Relaxed structures from a DFT study of BH2F adsorbed on Mo(111)

They can include metastable forms and reference structures, such as a clean host or a free molecule. Learned potentials proposed many of the starting structures, and made any amorphous part.

A slab (BFH2Mo84), relaxed in rev-vdW-DF2 with the first 42 atoms held:
88
Lattice="11.7814 0 0 -5.8907 10.203 0 0 0 25" pbc="T T F"
Mo 9.257 0.486 6
Mo 1.683 1.943 6
Mo 5.891 3.401 6
Mo -1.683 4.859 6
Mo 2.525 6.316 6
Mo 6.732 7.774 6
Mo -0.841 9.231 6
Mo 6.732 0.972 6.909
Mo -0.841 2.429 6.909
Mo 3.366 3.887 6.909
Mo 7.574 5.344 6.909
Mo 0 6.802 6.909
Mo 4.208 8.26 6.909
Mo -3.366 9.717 6.909
Mo 0 0 7.818
Mo 4.208 1.458 7.818
Mo 8.415 2.915 7.818
Mo 0.842 4.373 7.818
Mo 5.049 5.83 7.818
Mo -2.525 7.288 7.818
Mo 1.683 8.745 7.818
Mo 9.257 0.486 8.727
Mo 1.683 1.943 8.727
Mo 5.891 3.401 8.727
Mo -1.683 4.859 8.727
Mo 2.525 6.316 8.727
Mo 6.732 7.774 8.727
Mo -0.841 9.231 8.727
Mo 6.732 0.972 9.636
Mo -0.841 2.429 9.636
Mo 3.366 3.887 9.636
Mo 7.574 5.344 9.636
Mo 0 6.802 9.636
Mo 4.208 8.26 9.636
Mo -3.366 9.717 9.636
Mo 0 0 10.545
Mo 4.208 1.458 10.545
Mo 8.415 2.915 10.545
Mo 0.842 4.373 10.545
Mo 5.049 5.83 10.545
Mo -2.525 7.288 10.545
Mo 1.683 8.745 10.545
Mo 9.257 0.485 11.468
Mo 1.685 1.944 11.464
Mo 5.892 3.401 11.469
Mo -1.686 4.86 11.467
Mo 2.522 6.315 11.45
Mo 6.731 7.774 11.465
Mo -0.84 9.232 11.467
Mo 6.728 0.97 12.405
Mo -0.845 2.422 12.402
Mo 3.365 3.886 12.401
Mo 7.575 5.341 12.406
Mo 0.001 6.796 12.399
Mo 4.205 8.252 12.405
Mo -3.367 9.713 12.403
Mo 11.773 0.002 13.292
Mo 4.205 1.458 13.288
Mo 8.411 2.911 13.295
Mo 0.836 4.368 13.273
Mo 5.038 5.831 13.271
Mo -2.529 7.286 13.29
Mo 1.682 8.737 13.271
Mo 9.221 0.472 14.292
Mo 1.66 1.95 14.286
Mo 5.894 3.431 14.298
Mo -1.669 4.839 14.294
Mo 2.52 6.314 14.264
Mo 6.732 7.755 14.289
Mo -0.827 9.242 14.293
Mo 6.719 0.979 15.027
Mo -0.846 2.425 15.029
Mo 3.368 3.845 15.017
Mo 7.576 5.342 15.029
Mo -0.044 6.801 15.016
Mo 4.236 8.295 15.028
Mo -3.371 9.713 15.015
Mo 0.002 0.006 15.749
Mo 4.201 1.458 15.745
Mo 8.41 2.911 15.747
Mo -2.529 7.291 15.745
Mo 0.845 4.38 15.77
Mo 4.975 5.847 15.776
Mo 1.691 8.672 15.774
B 2.667 6.487 16.629
H 3.819 6.319 17.234
H 2.329 7.599 17.234
F 1.817 5.496 17.423

A slab (BFH2Mo84), relaxed in rev-vdW-DF2 with the first 42 atoms held:
88
Lattice="11.7814 0 0 -5.8907 10.203 0 0 0 25" pbc="T T F"
Mo 9.257 0.486 6
Mo 1.683 1.943 6
Mo 5.891 3.401 6
Mo -1.683 4.859 6
Mo 2.525 6.316 6
Mo 6.732 7.774 6
Mo -0.841 9.231 6
Mo 6.732 0.972 6.909
Mo -0.841 2.429 6.909
Mo 3.366 3.887 6.909
Mo 7.574 5.344 6.909
Mo 0 6.802 6.909
Mo 4.208 8.26 6.909
Mo -3.366 9.717 6.909
Mo 0 0 7.818
Mo 4.208 1.458 7.818
Mo 8.415 2.915 7.818
Mo 0.842 4.373 7.818
Mo 5.049 5.83 7.818
Mo -2.525 7.288 7.818
Mo 1.683 8.745 7.818
Mo 9.257 0.486 8.727
Mo 1.683 1.943 8.727
Mo 5.891 3.401 8.727
Mo -1.683 4.859 8.727
Mo 2.525 6.316 8.727
Mo 6.732 7.774 8.727
Mo -0.841 9.231 8.727
Mo 6.732 0.972 9.636
Mo -0.841 2.429 9.636
Mo 3.366 3.887 9.636
Mo 7.574 5.344 9.636
Mo 0 6.802 9.636
Mo 4.208 8.26 9.636
Mo -3.366 9.717 9.636
Mo 0 0 10.545
Mo 4.208 1.458 10.545
Mo 8.415 2.915 10.545
Mo 0.842 4.373 10.545
Mo 5.049 5.83 10.545
Mo -2.525 7.288 10.545
Mo 1.683 8.745 10.545
Mo 9.257 0.483 11.463
Mo 1.686 1.942 11.461
Mo 5.889 3.402 11.468
Mo -1.685 4.861 11.46
Mo 2.525 6.315 11.469
Mo 6.73 7.772 11.467
Mo -0.838 9.234 11.47
Mo -0.841 2.42 12.343
Mo 6.735 0.972 12.41
Mo 3.36 3.886 12.408
Mo 7.569 5.333 12.397
Mo 0.003 6.792 12.397
Mo 4.206 8.255 12.402
Mo -3.368 9.712 12.4
Mo 11.776 0.005 13.29
Mo 4.208 1.461 13.299
Mo 8.427 2.906 13.286
Mo 0.828 4.353 13.284
Mo 5.044 5.825 13.299
Mo -2.531 7.291 13.288
Mo 1.673 8.744 13.296
Mo -1.692 4.862 14.192
Mo 9.233 0.489 14.27
Mo 1.689 1.958 14.268
Mo 5.9 3.388 14.285
Mo 2.51 6.296 14.286
Mo 6.718 7.775 14.288
Mo -0.847 9.23 14.288
Mo 6.74 0.987 15.043
Mo -0.846 2.419 15.011
Mo 3.345 3.893 15.038
Mo 7.58 5.328 15.021
Mo -0.009 6.777 15.022
Mo 4.193 8.263 15.019
Mo -3.377 9.724 15.022
Mo 4.207 1.455 15.747
Mo 5.038 5.825 15.744
Mo -2.546 7.301 15.734
Mo 1.677 8.733 15.742
Mo 8.495 2.957 15.827
Mo 0.738 4.358 15.825
Mo 5.892 10.179 15.752
B -1.168 3.334 17.175
H 9.399 3.82 17.307
H -0.507 4.463 17.305
F -0.88 2.506 18.249

A slab (BFH2Mo84), relaxed in rev-vdW-DF2 with the first 42 atoms held:
88
Lattice="11.7814 0 0 -5.8907 10.203 0 0 0 25" pbc="T T F"
Mo 9.257 0.486 6
Mo 1.683 1.943 6
Mo 5.891 3.401 6
Mo -1.683 4.859 6
Mo 2.525 6.316 6
Mo 6.732 7.774 6
Mo -0.841 9.231 6
Mo 6.732 0.972 6.909
Mo -0.841 2.429 6.909
Mo 3.366 3.887 6.909
Mo 7.574 5.344 6.909
Mo 0 6.802 6.909
Mo 4.208 8.26 6.909
Mo -3.366 9.717 6.909
Mo 0 0 7.818
Mo 4.208 1.458 7.818
Mo 8.415 2.915 7.818
Mo 0.842 4.373 7.818
Mo 5.049 5.83 7.818
Mo -2.525 7.288 7.818
Mo 1.683 8.745 7.818
Mo 9.257 0.486 8.727
Mo 1.683 1.943 8.727
Mo 5.891 3.401 8.727
Mo -1.683 4.859 8.727
Mo 2.525 6.316 8.727
Mo 6.732 7.774 8.727
Mo -0.841 9.231 8.727
Mo 6.732 0.972 9.636
Mo -0.841 2.429 9.636
Mo 3.366 3.887 9.636
Mo 7.574 5.344 9.636
Mo 0 6.802 9.636
Mo 4.208 8.26 9.636
Mo -3.366 9.717 9.636
Mo 0 0 10.545
Mo 4.208 1.458 10.545
Mo 8.415 2.915 10.545
Mo 0.842 4.373 10.545
Mo 5.049 5.83 10.545
Mo -2.525 7.288 10.545
Mo 1.683 8.745 10.545
Mo 9.257 0.483 11.471
Mo 1.682 1.943 11.476
Mo 5.882 3.395 11.459
Mo -1.675 4.857 11.457
Mo 2.52 6.318 11.47
Mo 6.728 7.782 11.459
Mo -0.838 9.235 11.471
Mo 7.568 5.34 12.289
Mo 6.736 0.968 12.412
Mo -0.849 2.421 12.405
Mo 3.362 3.886 12.406
Mo -0.005 6.805 12.407
Mo 4.2 8.251 12.406
Mo -3.364 9.708 12.41
Mo 11.772 0.003 13.304
Mo 4.198 1.45 13.304
Mo 8.406 2.921 13.275
Mo 0.843 4.37 13.301
Mo 5.047 5.826 13.276
Mo -2.536 7.281 13.277
Mo 1.678 8.746 13.309
Mo 5.874 3.388 14.236
Mo -1.672 4.854 14.215
Mo 6.715 7.779 14.236
Mo 9.239 0.505 14.302
Mo 1.671 1.935 14.303
Mo 2.543 6.309 14.299
Mo -0.865 9.216 14.3
Mo 7.572 5.337 14.882
Mo 6.742 1.002 15.044
Mo -0.891 2.444 15.042
Mo 3.39 3.907 15.04
Mo -0.041 6.798 15.036
Mo 4.217 8.226 15.037
Mo -3.369 9.667 15.045
Mo 4.196 1.445 15.745
Mo 0.836 4.37 15.74
Mo 1.673 8.746 15.745
Mo 5.874 10.199 15.744
Mo 8.387 3.014 15.827
Mo 5.099 5.811 15.82
Mo -2.59 7.199 15.822
B 7.843 5.287 17.109
H 8.287 4.176 17.562
H -3.117 6.159 17.559
F 6.5 5.545 17.684

A slab (BFH2Mo84), relaxed in rev-vdW-DF2 with the first 42 atoms held:
88
Lattice="11.7814 0 0 -5.8907 10.203 0 0 0 25" pbc="T T F"
Mo 9.257 0.486 6
Mo 1.683 1.943 6
Mo 5.891 3.401 6
Mo -1.683 4.859 6
Mo 2.525 6.316 6
Mo 6.732 7.774 6
Mo -0.841 9.231 6
Mo 6.732 0.972 6.909
Mo -0.841 2.429 6.909
Mo 3.366 3.887 6.909
Mo 7.574 5.344 6.909
Mo 0 6.802 6.909
Mo 4.208 8.26 6.909
Mo -3.366 9.717 6.909
Mo 0 0 7.818
Mo 4.208 1.458 7.818
Mo 8.415 2.915 7.818
Mo 0.842 4.373 7.818
Mo 5.049 5.83 7.818
Mo -2.525 7.288 7.818
Mo 1.683 8.745 7.818
Mo 9.257 0.486 8.727
Mo 1.683 1.943 8.727
Mo 5.891 3.401 8.727
Mo -1.683 4.859 8.727
Mo 2.525 6.316 8.727
Mo 6.732 7.774 8.727
Mo -0.841 9.231 8.727
Mo 6.732 0.972 9.636
Mo -0.841 2.429 9.636
Mo 3.366 3.887 9.636
Mo 7.574 5.344 9.636
Mo 0 6.802 9.636
Mo 4.208 8.26 9.636
Mo -3.366 9.717 9.636
Mo 0 0 10.545
Mo 4.208 1.458 10.545
Mo 8.415 2.915 10.545
Mo 0.842 4.373 10.545
Mo 5.049 5.83 10.545
Mo -2.525 7.288 10.545
Mo 1.683 8.745 10.545
Mo 9.255 0.486 11.479
Mo 1.68 1.941 11.465
Mo 5.89 3.401 11.462
Mo -1.681 4.86 11.464
Mo 2.525 6.319 11.469
Mo 6.732 7.774 11.468
Mo -0.841 9.235 11.466
Mo 4.203 8.255 12.343
Mo 6.733 0.963 12.397
Mo -0.842 2.42 12.397
Mo 3.363 3.886 12.394
Mo 7.572 5.345 12.397
Mo -0.001 6.805 12.402
Mo -3.373 9.718 12.395
Mo 4.201 1.458 13.284
Mo 8.413 2.918 13.295
Mo 0.827 4.373 13.292
Mo 5.044 5.829 13.292
Mo -2.523 7.288 13.293
Mo 1.702 8.746 13.304
Mo 5.867 10.185 13.298
Mo 9.251 0.482 14.284
Mo 1.666 1.935 14.275
Mo 5.88 3.411 14.275
Mo -1.694 4.86 14.285
Mo 2.499 6.318 14.269
Mo 6.728 7.793 14.267
Mo -0.833 9.225 14.282
Mo 6.717 0.98 15.015
Mo -0.846 2.435 15.036
Mo 3.353 3.896 15.015
Mo 7.565 5.358 15.021
Mo -0.001 6.816 15.036
Mo -3.369 9.724 15.024
Mo 4.224 8.194 15.057
Mo 4.189 1.462 15.738
Mo 8.389 2.936 15.742
Mo 0.834 4.36 15.744
Mo -2.525 7.287 15.745
Mo 0.053 0.134 15.84
Mo 5.051 5.774 15.766
Mo 1.577 8.799 15.81
H 4.323 8.068 16.912
B 4.008 9.424 16.883
H 4.955 10.058 17.483
F 2.847 9.56 17.689

A slab (BFH2Mo84), relaxed in rev-vdW-DF2 with the first 42 atoms held:
88
Lattice="11.7814 0 0 -5.8907 10.203 0 0 0 25" pbc="T T F"
Mo 9.257 0.486 6
Mo 1.683 1.943 6
Mo 5.891 3.401 6
Mo -1.683 4.859 6
Mo 2.525 6.316 6
Mo 6.732 7.774 6
Mo -0.841 9.231 6
Mo 6.732 0.972 6.909
Mo -0.841 2.429 6.909
Mo 3.366 3.887 6.909
Mo 7.574 5.344 6.909
Mo 0 6.802 6.909
Mo 4.208 8.26 6.909
Mo -3.366 9.717 6.909
Mo 0 0 7.818
Mo 4.208 1.458 7.818
Mo 8.415 2.915 7.818
Mo 0.842 4.373 7.818
Mo 5.049 5.83 7.818
Mo -2.525 7.288 7.818
Mo 1.683 8.745 7.818
Mo 9.257 0.486 8.727
Mo 1.683 1.943 8.727
Mo 5.891 3.401 8.727
Mo -1.683 4.859 8.727
Mo 2.525 6.316 8.727
Mo 6.732 7.774 8.727
Mo -0.841 9.231 8.727
Mo 6.732 0.972 9.636
Mo -0.841 2.429 9.636
Mo 3.366 3.887 9.636
Mo 7.574 5.344 9.636
Mo 0 6.802 9.636
Mo 4.208 8.26 9.636
Mo -3.366 9.717 9.636
Mo 0 0 10.545
Mo 4.208 1.458 10.545
Mo 8.415 2.915 10.545
Mo 0.842 4.373 10.545
Mo 5.049 5.83 10.545
Mo -2.525 7.288 10.545
Mo 1.683 8.745 10.545
Mo 9.256 0.481 11.464
Mo 1.683 1.945 11.466
Mo 5.886 3.399 11.464
Mo -1.681 4.859 11.466
Mo 2.522 6.317 11.466
Mo 6.733 7.773 11.468
Mo -0.84 9.231 11.464
Mo 6.728 0.964 12.369
Mo -0.846 2.424 12.401
Mo 3.362 3.881 12.4
Mo 7.572 5.335 12.4
Mo 0 6.799 12.402
Mo 4.203 8.254 12.398
Mo -3.365 9.713 12.403
Mo 8.404 2.904 13.247
Mo -0.001 0.001 13.29
Mo 4.219 1.45 13.302
Mo 0.834 4.368 13.295
Mo 5.045 5.833 13.289
Mo -2.535 7.28 13.294
Mo 1.67 8.758 13.298
Mo 9.251 0.504 14.246
Mo 5.904 3.403 14.243
Mo 1.692 1.94 14.283
Mo -1.711 4.829 14.27
Mo 2.514 6.318 14.289
Mo 6.72 7.775 14.285
Mo -0.855 9.221 14.283
Mo -0.843 2.426 15.03
Mo 3.374 3.877 15.019
Mo 7.564 5.341 15.032
Mo -0.016 6.79 15.016
Mo 4.191 8.27 15.018
Mo -3.37 9.715 15.028
Mo 6.733 0.974 15.056
Mo 0.838 4.38 15.743
Mo 5.019 5.839 15.738
Mo -2.526 7.284 15.743
Mo 5.894 10.194 15.74
Mo 4.199 1.451 15.757
Mo 1.675 8.732 15.753
Mo 8.383 2.889 15.875
H 8.752 1.749 17.341
H 7.205 3.09 17.339
B 7.41 1.764 17.4
F 6.9 1.18 18.5
